Relaxed structures from a DFT study of S substituting for Al at the coincidence interface of RuAl(110) with N-terminated TiN(111)

They can include metastable forms and reference structures, such as a clean host or a free molecule. Learned potentials proposed many of the starting structures, and made any amorphous part.

A slab (Al77N84Ru78STi63), relaxed in r2SCAN with the first 68 atoms held:
303
Lattice="-2.9827 8.4365 0 -17.8964 -4.2182 0 0 0 32.23" pbc="T T F"
Ti -1.321 0.802 12.336
Ti -6.276 -0.769 12.412
Ti -9.238 -0.168 12.442
Ti -15.205 1.019 12.412
Ti -4.257 1.421 12.355
Ti -18.213 1.636 12.414
Ti -8.235 4.855 12.425
Ti -11.225 5.445 12.398
Ti -3.301 6.458 12.401
Ti -11.24 -2.417 12.469
Ti -17.233 -1.185 12.519
Ti -12.188 0.432 12.473
Ti -7.21 2.055 12.483
Ti -10.185 2.658 12.524
Ti -13.209 3.204 12.53
Ti -16.2 3.789 12.487
Ti -5.223 4.242 12.515
Ti -19.212 4.401 12.464
Ti -6.272 7.06 12.455
Ti -14.247 -1.791 12.582
Ti -2.273 3.633 12.556
N -3.921 3.05 13.396
N -17.866 3.3 13.392
N -6.909 3.782 13.394
N -1.998 5.39 13.387
N -2.969 8.17 13.4
N -2.942 0.342 13.499
N -0.981 2.365 13.473
N -14.887 2.618 13.476
N -9.933 4.431 13.505
N -4.916 5.973 13.455
N -12.853 -2.908 13.636
N -15.898 -2.361 13.563
N -10.828 -0.698 13.597
N -16.986 0.495 13.564
N -5.899 0.877 13.577
N -8.864 1.602 13.601
N -11.845 2.06 13.577
N -12.892 4.904 13.593
N -7.933 -1.406 13.687
N -13.88 -0.031 13.684
N -7.905 6.545 13.69
Ru -12.301 -0.96 15.003
Ru -15.267 -0.964 15.062
Ru -9.402 -0.799 15.101
Ru -6.415 -0.804 15.058
Al -1.974 1.276 15.077
Ru -9.4 3.31 15.141
Ru -12.399 3.364 15.148
Al -10.833 5.459 15.139
Al -16.813 -3.007 15.232
Ru -18.279 -0.886 15.155
Al -13.861 1.266 15.199
Al -10.934 1.277 15.225
Ru -6.46 3.392 15.242
Ru -6.472 7.604 15.171
Al -13.825 -3.034 15.338
Al -16.813 1.253 15.299
Al -7.927 1.266 15.298
Al -4.974 1.277 15.258
Ru -18.278 3.332 15.291
Ru -3.528 3.348 15.3
Ru -15.349 3.351 15.258
Al -13.794 5.417 15.286
Al -1.943 5.439 15.27
Al -7.901 5.463 15.307
Al -4.966 5.511 15.307
Ru -3.383 7.598 15.253
S -4.61 7.648 3.435
Ti -4.607 7.659 5.622
N -2.989 0.359 6.374
N -4.937 5.925 6.376
N -2.903 8.167 6.374
N -7.924 -1.29 6.547
N -16.872 0.514 6.545
N -5.933 0.928 6.528
N -0.956 2.526 6.513
N -3.93 3.149 6.531
N -17.863 3.332 6.539
N -6.922 3.752 6.534
N -9.914 4.336 6.547
N -1.949 5.34 6.517
N -7.92 6.547 6.518
N -12.895 -2.898 6.562
N -15.881 -2.296 6.55
N -10.906 -0.685 6.562
N -13.889 -0.09 6.564
N -8.915 1.529 6.556
N -11.898 2.119 6.567
N -14.88 2.724 6.562
N -12.899 4.934 6.56
Ti -17.565 -2.852 7.24
Ti -4.565 -0.186 7.22
Ti -2.61 1.981 7.226
Ti -19.562 2.838 7.224
Ti -3.637 4.884 7.235
Ti -6.542 5.477 7.23
Ti -14.558 -3.409 7.304
Ti -9.576 -1.801 7.299
Ti -12.558 -1.2 7.312
Ti -15.551 -0.605 7.302
Ti -18.531 0.008 7.283
Ti -7.577 0.415 7.291
Ti -10.561 1.013 7.318
Ti -13.554 1.608 7.313
Ti -16.547 2.218 7.29
Ti -5.587 2.636 7.269
Ti -8.568 3.236 7.293
Ti -11.567 3.821 7.306
Ti -14.555 4.424 7.313
Ti -9.572 6.035 7.283
N -17.184 -1.172 8.845
N -6.288 -0.769 8.828
N -9.259 -0.166 8.849
N -1.278 0.885 8.844
N -4.261 1.428 8.782
N -18.166 1.619 8.84
N -7.259 2.042 8.831
N -2.256 3.651 8.83
N -16.199 3.843 8.849
N -5.263 4.274 8.775
N -19.204 4.44 8.796
N -8.276 4.842 8.831
N -11.245 5.445 8.841
N -6.335 7.037 8.848
N -11.239 -2.386 8.861
N -14.214 -1.79 8.861
N -12.233 0.42 8.863
N -15.199 1.018 8.859
N -10.246 2.635 8.856
N -13.218 3.236 8.86
N -3.22 6.41 8.851
Ti -2.923 0.281 9.796
Ti -2.962 8.116 9.807
Ti -16.834 0.497 9.936
Ti -5.956 0.901 9.925
Ti -0.963 2.523 9.912
Ti -3.939 3.114 9.934
Ti -17.843 3.289 9.935
Ti -6.928 3.728 9.95
Ti -9.914 4.325 9.942
Ti -1.962 5.319 9.919
Ti -4.978 5.952 9.86
Ti -7.96 6.532 9.933
Ti -12.888 -2.909 9.991
Ti -15.872 -2.312 9.978
Ti -7.94 -1.307 9.96
Ti -10.872 -0.713 9.981
Ti -13.839 -0.126 9.975
Ti -8.911 1.518 9.995
Ti -11.894 2.108 9.994
Ti -14.864 2.706 9.967
Ti -12.899 4.934 9.967
N -17.519 -2.856 11.137
N -2.619 1.966 11.119
N -5.594 2.587 11.148
N -19.526 2.791 11.121
N -3.612 4.771 11.136
N -6.594 5.407 11.146
N -4.628 7.594 11.091
N -9.578 -1.838 11.206
N -12.561 -1.253 11.248
N -15.538 -0.677 11.233
N -4.62 -0.249 11.159
N -18.506 -0.065 11.193
N -7.58 0.373 11.209
N -10.567 0.978 11.226
N -13.551 1.544 11.211
N -16.537 2.163 11.174
N -8.589 3.197 11.188
N -11.571 3.766 11.207
N -14.532 4.358 11.218
N -17.514 4.993 11.193
N -9.579 6.004 11.17
Ru -15.321 1.201 17.245
Ru -12.37 1.204 17.224
Ru -0.473 1.227 17.237
Ru -12.339 5.484 17.249
Ru -9.416 5.468 17.225
Ru -15.369 -2.993 17.284
Al -16.832 -0.889 17.312
Al -13.865 -0.891 17.311
Al -10.889 -0.875 17.33
Al -7.871 -0.866 17.346
Al -4.924 -0.86 17.341
Ru -18.331 1.23 17.273
Ru -9.404 1.206 17.276
Ru -6.416 1.234 17.294
Ru -3.415 1.259 17.254
Al -13.821 3.342 17.318
Al -10.876 3.337 17.276
Al -7.936 3.341 17.347
Al -1.895 3.349 17.335
Ru -15.323 5.469 17.295
Ru -6.436 5.463 17.321
Ru -3.437 5.45 17.288
Al -4.968 7.564 17.329
Al -19.856 3.338 17.378
Al -16.821 3.34 17.387
Al -4.946 3.354 17.418
Al -16.868 -2.988 19.392
Al -13.87 -2.987 19.397
Ru -18.337 -0.879 19.419
Ru -15.359 -0.877 19.403
Ru -12.373 -0.876 19.41
Ru -9.385 -0.878 19.425
Ru -6.402 -0.867 19.429
Al -16.846 1.234 19.38
Al -13.852 1.233 19.382
Al -10.882 1.229 19.384
Al -7.909 1.233 19.417
Al -4.905 1.243 19.412
Al -1.938 1.235 19.397
Ru -18.338 3.346 19.444
Ru -15.337 3.342 19.424
Ru -12.356 3.341 19.395
Ru -9.409 3.342 19.411
Ru -3.413 3.343 19.444
Al -13.84 5.45 19.399
Al -4.923 5.449 19.425
Al -10.866 5.456 19.389
Al -7.925 5.452 19.41
Al -1.934 5.457 19.413
Ru -6.415 7.566 19.433
Ru -3.444 7.564 19.432
Ru -6.43 3.339 19.452
Ru -15.36 -2.988 21.52
Al -16.845 -0.88 21.528
Al -13.87 -0.877 21.507
Al -10.879 -0.879 21.511
Al -7.898 -0.868 21.534
Al -4.923 -0.869 21.545
Ru -18.331 1.234 21.525
Ru -15.372 1.241 21.491
Ru -12.357 1.238 21.494
Ru -9.397 1.234 21.525
Ru -6.409 1.239 21.542
Ru -3.423 1.239 21.544
Ru -0.446 1.233 21.533
Al -19.83 3.34 21.533
Al -13.851 3.341 21.526
Al -7.924 3.345 21.538
Al -4.917 3.347 21.536
Al -1.924 3.346 21.542
Ru -15.365 5.443 21.497
Ru -12.349 5.444 21.5
Ru -9.397 5.457 21.535
Ru -6.42 5.453 21.541
Ru -3.426 5.453 21.541
Al -4.924 7.561 21.54
Al -16.825 3.343 21.555
Al -10.899 3.342 21.554
Al -13.868 1.198 23.481
Al -13.855 5.485 23.486
Al -16.834 -2.991 23.632
Al -13.868 -2.994 23.604
Ru -18.323 -0.881 23.636
Ru -15.343 -0.882 23.624
Ru -12.374 -0.878 23.61
Ru -9.404 -0.869 23.629
Ru -6.424 -0.865 23.642
Al -19.817 1.228 23.641
Al -16.84 1.227 23.617
Al -10.883 1.244 23.611
Al -7.918 1.243 23.637
Ru -18.319 3.335 23.631
Ru -6.42 3.348 23.625
Ru -3.425 3.343 23.631
Ru -9.414 3.351 23.638
Al -10.888 5.46 23.629
Al -4.921 5.454 23.647
Ru -6.411 7.567 23.634
Ru -3.418 7.558 23.624
Al -4.925 1.238 23.656
Al -1.925 1.233 23.656
Ru -15.304 3.345 23.728
Ru -12.425 3.34 23.727
Al -7.915 5.46 23.651
Ru -15.169 1.279 25.621
Ru -12.561 1.324 25.611
Ru -15.172 5.359 25.607
Ru -12.564 5.42 25.631
Ru -18.294 -2.966 25.734
Ru -15.345 -3.02 25.727
Al -13.807 -1.006 25.679
Al -7.978 -0.915 25.718
Al -4.927 -0.867 25.72
Al -16.771 -0.83 25.711
Al -10.944 -0.743 25.682
Ru -18.313 1.227 25.731
Ru -6.452 1.218 25.735
Ru -3.425 1.235 25.74
Ru -9.409 1.272 25.734
Al -19.833 3.318 25.701
Al -4.938 3.328 25.709
Al -1.922 3.335 25.716
Al -7.9 3.368 25.707
Ru -3.425 5.436 25.732
Ru -9.418 5.462 25.741
Ru -6.408 5.466 25.737
Al -4.896 7.577 25.709
Al -16.849 3.315 25.756
Al -10.889 3.376 25.759

A slab (Al77N84Ru78STi63, net moment 7.4 μB), relaxed in r2SCAN with the first 68 atoms held:
303
Lattice="-2.9827 8.4365 0 -17.8964 -4.2182 0 0 0 32.23" pbc="T T F"
Ti -1.321 0.802 12.336
Ti -6.276 -0.769 12.412
Ti -9.238 -0.168 12.442
Ti -15.205 1.019 12.412
Ti -4.257 1.421 12.355
Ti -18.213 1.636 12.414
Ti -8.235 4.855 12.425
Ti -11.225 5.445 12.398
Ti -3.301 6.458 12.401
Ti -11.24 -2.417 12.469
Ti -17.233 -1.185 12.519
Ti -12.188 0.432 12.473
Ti -7.21 2.055 12.483
Ti -10.185 2.658 12.524
Ti -13.209 3.204 12.53
Ti -16.2 3.789 12.487
Ti -5.223 4.242 12.515
Ti -19.212 4.401 12.464
Ti -6.272 7.06 12.455
Ti -14.247 -1.791 12.582
Ti -2.273 3.633 12.556
N -3.921 3.05 13.396
N -17.866 3.3 13.392
N -6.909 3.782 13.394
N -1.998 5.39 13.387
N -2.969 8.17 13.4
N -2.942 0.342 13.499
N -0.981 2.365 13.473
N -14.887 2.618 13.476
N -9.933 4.431 13.505
N -4.916 5.973 13.455
N -12.853 -2.908 13.636
N -15.898 -2.361 13.563
N -10.828 -0.698 13.597
N -16.986 0.495 13.564
N -5.899 0.877 13.577
N -8.864 1.602 13.601
N -11.845 2.06 13.577
N -12.892 4.904 13.593
N -7.933 -1.406 13.687
N -13.88 -0.031 13.684
N -7.905 6.545 13.69
Ru -12.301 -0.96 15.003
Ru -15.267 -0.964 15.062
Ru -9.402 -0.799 15.101
Ru -6.415 -0.804 15.058
Al -1.974 1.276 15.077
Ru -9.4 3.31 15.141
Ru -12.399 3.364 15.148
Al -10.833 5.459 15.139
Al -16.813 -3.007 15.232
Ru -18.279 -0.886 15.155
Al -13.861 1.266 15.199
Al -10.934 1.277 15.225
Ru -6.46 3.392 15.242
Ru -6.472 7.604 15.171
Al -13.825 -3.034 15.338
Al -16.813 1.253 15.299
Al -7.927 1.266 15.298
Al -4.974 1.277 15.258
Ru -18.278 3.332 15.291
Ru -3.528 3.348 15.3
Ru -15.349 3.351 15.258
Al -13.794 5.417 15.286
Al -1.943 5.439 15.27
Al -7.901 5.463 15.307
Al -4.966 5.511 15.307
Ru -3.383 7.598 15.253
S -12.925 4.949 4.847
N -12.898 4.917 6.441
N -15.862 -2.29 6.535
N -2.958 0.317 6.499
N -16.855 0.513 6.531
N -5.945 0.918 6.516
N -8.921 1.516 6.545
N -0.955 2.53 6.509
N -3.946 3.132 6.506
N -17.853 3.333 6.53
N -6.934 3.726 6.519
N -1.95 5.338 6.511
N -4.943 5.939 6.505
N -7.943 6.534 6.519
N -2.944 8.156 6.504
N -12.879 -2.913 6.571
N -7.955 -1.3 6.556
N -10.887 -0.706 6.57
N -13.868 -0.085 6.56
N -11.887 2.127 6.571
N -14.873 2.741 6.57
N -9.93 4.311 6.554
Ti -4.607 7.642 7.24
Ti -14.564 -3.411 7.313
Ti -17.528 -2.8 7.267
Ti -12.558 -1.199 7.333
Ti -15.536 -0.595 7.303
Ti -4.612 -0.195 7.256
Ti -18.526 0.007 7.272
Ti -7.581 0.415 7.302
Ti -10.555 1.003 7.333
Ti -13.551 1.611 7.329
Ti -2.616 2.019 7.251
Ti -16.551 2.204 7.294
Ti -5.594 2.621 7.272
Ti -19.522 2.819 7.258
Ti -8.563 3.211 7.305
Ti -3.613 4.83 7.266
Ti -6.596 5.428 7.269
Ti -9.582 6.028 7.294
Ti -9.564 -1.723 7.415
Ti -11.481 3.747 7.413
Ti -14.657 4.394 7.43
N -11.223 -2.398 8.842
N -14.203 -1.79 8.85
N -17.187 -1.181 8.823
N -6.279 -0.774 8.809
N -9.262 -0.172 8.82
N -1.295 0.831 8.787
N -15.196 1.017 8.845
N -4.286 1.433 8.791
N -18.172 1.627 8.815
N -7.269 2.035 8.817
N -10.258 2.639 8.827
N -13.211 3.244 8.847
N -2.275 3.647 8.792
N -16.183 3.846 8.82
N -5.276 4.247 8.79
N -19.175 4.448 8.806
N -8.265 4.843 8.812
N -11.258 5.44 8.823
N -3.272 6.451 8.791
N -6.274 7.053 8.789
N -12.233 0.416 8.856
Ti -2.966 0.284 9.876
Ti -16.838 0.487 9.94
Ti -5.957 0.899 9.933
Ti -0.97 2.509 9.915
Ti -3.954 3.105 9.934
Ti -17.82 3.299 9.942
Ti -1.948 5.315 9.923
Ti -4.969 5.923 9.928
Ti -7.958 6.531 9.94
Ti -2.918 8.12 9.875
Ti -12.875 -2.895 10.02
Ti -15.857 -2.311 9.979
Ti -7.927 -1.32 9.986
Ti -10.889 -0.723 10.012
Ti -13.845 -0.13 9.982
Ti -8.922 1.5 9.999
Ti -11.91 2.099 10.012
Ti -14.861 2.687 9.995
Ti -6.924 3.718 9.951
Ti -9.905 4.338 9.968
Ti -12.896 4.926 9.979
N -17.521 -2.856 11.129
N -2.615 1.969 11.118
N -19.526 2.788 11.116
N -3.612 4.775 11.13
N -6.594 5.403 11.146
N -4.626 7.589 11.107
N -9.575 -1.839 11.213
N -15.541 -0.676 11.231
N -4.614 -0.251 11.156
N -18.523 -0.065 11.168
N -7.587 0.375 11.209
N -10.566 0.98 11.23
N -13.549 1.541 11.217
N -16.537 2.158 11.175
N -5.603 2.582 11.153
N -8.591 3.193 11.186
N -11.568 3.764 11.209
N -14.531 4.355 11.223
N -17.51 4.992 11.196
N -9.566 6.002 11.172
N -12.563 -1.252 11.257
Ru -15.32 1.202 17.247
Ru -12.371 1.202 17.224
Ru -0.472 1.227 17.236
Ru -12.34 5.483 17.25
Ru -9.418 5.466 17.226
Ru -15.369 -2.993 17.284
Al -16.83 -0.888 17.312
Al -13.864 -0.891 17.313
Al -10.89 -0.877 17.333
Al -7.872 -0.868 17.347
Al -4.925 -0.862 17.34
Ru -18.33 1.231 17.275
Ru -9.405 1.204 17.275
Ru -6.417 1.233 17.292
Ru -3.415 1.258 17.251
Al -13.821 3.342 17.321
Al -10.878 3.335 17.277
Al -7.938 3.339 17.347
Al -1.894 3.349 17.334
Ru -3.437 5.449 17.286
Ru -15.322 5.469 17.295
Ru -6.436 5.461 17.319
Al -4.967 7.564 17.328
Al -19.856 3.338 17.379
Al -16.818 3.34 17.389
Al -4.947 3.353 17.417
Al -16.867 -2.987 19.391
Al -13.869 -2.986 19.398
Ru -18.337 -0.878 19.417
Ru -15.359 -0.875 19.404
Ru -12.373 -0.876 19.413
Ru -9.386 -0.881 19.426
Ru -6.402 -0.869 19.427
Al -16.842 1.236 19.384
Al -13.852 1.233 19.39
Al -10.884 1.227 19.386
Al -7.91 1.231 19.416
Al -4.905 1.242 19.408
Al -1.937 1.236 19.393
Ru -18.338 3.347 19.445
Ru -15.337 3.342 19.427
Ru -12.357 3.339 19.398
Ru -9.41 3.339 19.412
Ru -3.414 3.342 19.441
Al -13.841 5.448 19.407
Al -7.924 5.45 19.407
Al -4.924 5.448 19.422
Al -10.869 5.454 19.393
Al -1.936 5.457 19.41
Ru -6.414 7.565 19.43
Ru -3.444 7.565 19.431
Ru -6.43 3.337 19.45
Ru -15.362 -2.987 21.52
Al -16.846 -0.877 21.525
Al -13.87 -0.874 21.509
Al -10.88 -0.884 21.514
Al -7.898 -0.875 21.532
Al -4.918 -0.872 21.54
Ru -18.337 1.234 21.519
Ru -15.372 1.245 21.502
Ru -12.351 1.242 21.504
Ru -9.395 1.23 21.526
Ru -6.407 1.234 21.538
Ru -3.423 1.238 21.538
Ru -0.448 1.235 21.529
Al -19.832 3.342 21.533
Al -13.851 3.339 21.535
Al -7.922 3.34 21.538
Al -4.917 3.344 21.532
Al -1.928 3.346 21.536
Ru -15.372 5.437 21.506
Ru -12.349 5.435 21.511
Ru -9.39 5.453 21.529
Ru -6.417 5.45 21.538
Ru -3.428 5.452 21.538
Al -4.923 7.561 21.537
Al -16.829 3.342 21.559
Al -10.896 3.341 21.559
Al -13.856 1.189 23.477
Al -13.872 5.493 23.481
Al -16.837 -2.988 23.631
Al -13.888 -2.985 23.611
Ru -18.334 -0.885 23.629
Ru -15.352 -0.868 23.626
Ru -12.375 -0.878 23.619
Ru -9.395 -0.885 23.632
Ru -6.412 -0.865 23.636
Al -16.871 1.223 23.61
Al -10.862 1.232 23.618
Al -7.915 1.237 23.636
Al -4.92 1.238 23.649
Al -1.93 1.23 23.649
Ru -18.326 3.338 23.631
Ru -9.407 3.345 23.639
Ru -6.417 3.343 23.622
Ru -3.427 3.343 23.628
Al -1.926 5.449 23.639
Al -10.856 5.461 23.621
Al -7.909 5.455 23.648
Al -4.921 5.452 23.644
Ru -6.409 7.564 23.63
Ru -3.421 7.56 23.621
Ru -15.304 3.333 23.802
Ru -12.424 3.351 23.807
Ru -15.208 1.336 25.601
Ru -12.524 1.343 25.61
Ru -15.209 5.339 25.608
Ru -12.524 5.355 25.607
Ru -18.304 -2.96 25.731
Ru -15.367 -2.99 25.737
Al -13.823 -0.976 25.677
Al -7.952 -0.928 25.711
Al -4.915 -0.868 25.72
Al -16.796 -0.822 25.705
Al -10.929 -0.776 25.679
Ru -18.331 1.222 25.736
Ru -9.384 1.237 25.745
Ru -6.441 1.208 25.732
Ru -3.425 1.234 25.737
Al -19.843 3.326 25.702
Al -4.939 3.325 25.708
Al -1.934 3.334 25.715
Al -7.888 3.356 25.706
Ru -3.429 5.435 25.731
Ru -9.398 5.464 25.747
Ru -6.404 5.463 25.736
Al -4.895 7.576 25.709
Al -16.936 3.337 25.791
Al -10.796 3.349 25.798
